Relaxed structures: Ra2AuO3

The outermost plane of Ra on both faces of a (001) film of Ra2AuO3 was replaced by Ca, Sr or Ba. The film has 12 atoms in its cell. They relaxed, at the in-plane lattice that an earlier step gave it.

A (001) film of Ra2AuO3, about 13 Å thick (on the ordered crystal's own axes), relaxed in PBEsol (our DFT code):
12
Lattice="4.4743 0 0 0 3.8541 0 0 0 23.8284" pbc="T T F"
O 2.237 1.927 6.526
Ra 0 0 6.599
O 0 1.927 8.515
Au 2.237 1.927 8.569
Ra 0 0 10.51
O 2.237 1.927 10.646
O 0 0 13.182
Ra 2.237 1.927 13.318
Au 0 0 15.259
O 2.237 0 15.313
Ra 2.237 1.927 17.229
O 0 0 17.302

A (001) film of Ra2AuO3, about 13 Å thick (on the ordered crystal's own axes), relaxed in r2SCAN (VASP):
12
Lattice="4.4743 0 0 0 3.8541 0 0 0 23.8284" pbc="T T F"
O 2.237 1.927 6.436
Ra 0 0 6.496
O 0 1.927 8.454
Au 2.237 1.927 8.504
Ra 0 0 10.481
O 2.237 1.927 10.607
O 0 0 13.221
Ra 2.237 1.927 13.347
Au 0 0 15.324
O 2.237 0 15.375
Ra 2.237 1.927 17.333
O 0 0 17.392

A (001) film of Ra2AuO3, about 13 Å thick (on the ordered crystal's own axes), with Ca for the outermost Ra, relaxed in PBEsol (our DFT code):
12
Lattice="4.4743 0 0 0 3.8541 0 0 0 23.7739" pbc="T T F"
O 2.237 1.927 6.56
Ca 0 0 6.933
O 0 1.927 8.364
Au 2.237 1.927 8.546
Ra 0 0 10.486
O 2.237 1.927 10.651
O 0 0 13.123
Ra 2.237 1.927 13.288
Au 0 0 15.228
O 2.237 0 15.409
Ca 2.237 1.927 16.841
O 0 0 17.214

A (001) film of Ra2AuO3, about 13 Å thick (on the ordered crystal's own axes), with Ca for the outermost Ra, relaxed in r2SCAN (VASP):
12
Lattice="4.4743 0 0 0 3.8541 0 0 0 23.7739" pbc="T T F"
O 2.237 1.927 6.475
Ca 0 0 6.834
O 0 1.927 8.307
Au 2.237 1.927 8.483
Ra 0 0 10.459
O 2.237 1.927 10.612
O 0 0 13.162
Ra 2.237 1.927 13.315
Au 0 0 15.291
O 2.237 0 15.467
Ca 2.237 1.927 16.94
O 0 0 17.299

A (001) film of Ra2AuO3, about 13 Å thick (on the ordered crystal's own axes), with Sr for the outermost Ra, relaxed in PBEsol (our DFT code):
12
Lattice="4.4743 0 0 0 3.8541 0 0 0 23.7739" pbc="T T F"
O 2.237 1.927 6.531
Sr 0 0 6.801
O 0 1.927 8.424
Au 2.237 1.927 8.543
Ra 0 0 10.485
O 2.237 1.927 10.635
O 0 0 13.139
Ra 2.237 1.927 13.289
Au 0 0 15.231
O 2.237 0 15.35
Sr 2.237 1.927 16.973
O 0 0 17.243

A (001) film of Ra2AuO3, about 13 Å thick (on the ordered crystal's own axes), with Sr for the outermost Ra, relaxed in r2SCAN (VASP):
12
Lattice="4.4743 0 0 0 3.8541 0 0 0 23.7739" pbc="T T F"
O 2.237 1.927 6.441
Sr 0 0 6.701
O 0 1.927 8.366
Au 2.237 1.927 8.478
Ra 0 0 10.458
O 2.237 1.927 10.594
O 0 0 13.18
Ra 2.237 1.927 13.316
Au 0 0 15.296
O 2.237 0 15.408
Sr 2.237 1.927 17.072
O 0 0 17.333

A (001) film of Ra2AuO3, about 13 Å thick (on the ordered crystal's own axes), with Ba for the outermost Ra, relaxed in PBEsol (our DFT code):
12
Lattice="4.4743 0 0 0 3.8541 0 0 0 23.7739" pbc="T T F"
O 2.237 1.927 6.512
Ba 0 0 6.657
O 0 1.927 8.467
Au 2.237 1.927 8.542
Ra 0 0 10.483
O 2.237 1.927 10.624
O 0 0 13.15
Ra 2.237 1.927 13.29
Au 0 0 15.232
O 2.237 0 15.307
Ba 2.237 1.927 17.117
O 0 0 17.262

A (001) film of Ra2AuO3, about 13 Å thick (on the ordered crystal's own axes), with Ba for the outermost Ra, relaxed in r2SCAN (VASP):
12
Lattice="4.4743 0 0 0 3.8541 0 0 0 23.7739" pbc="T T F"
O 2.237 1.927 6.418
Ba 0 0 6.554
O 0 1.927 8.404
Au 2.237 1.927 8.474
Ra 0 0 10.455
O 2.237 1.927 10.583
O 0 0 13.191
Ra 2.237 1.927 13.319
Au 0 0 15.3
O 2.237 0 15.37
Ba 2.237 1.927 17.22
O 0 0 17.356
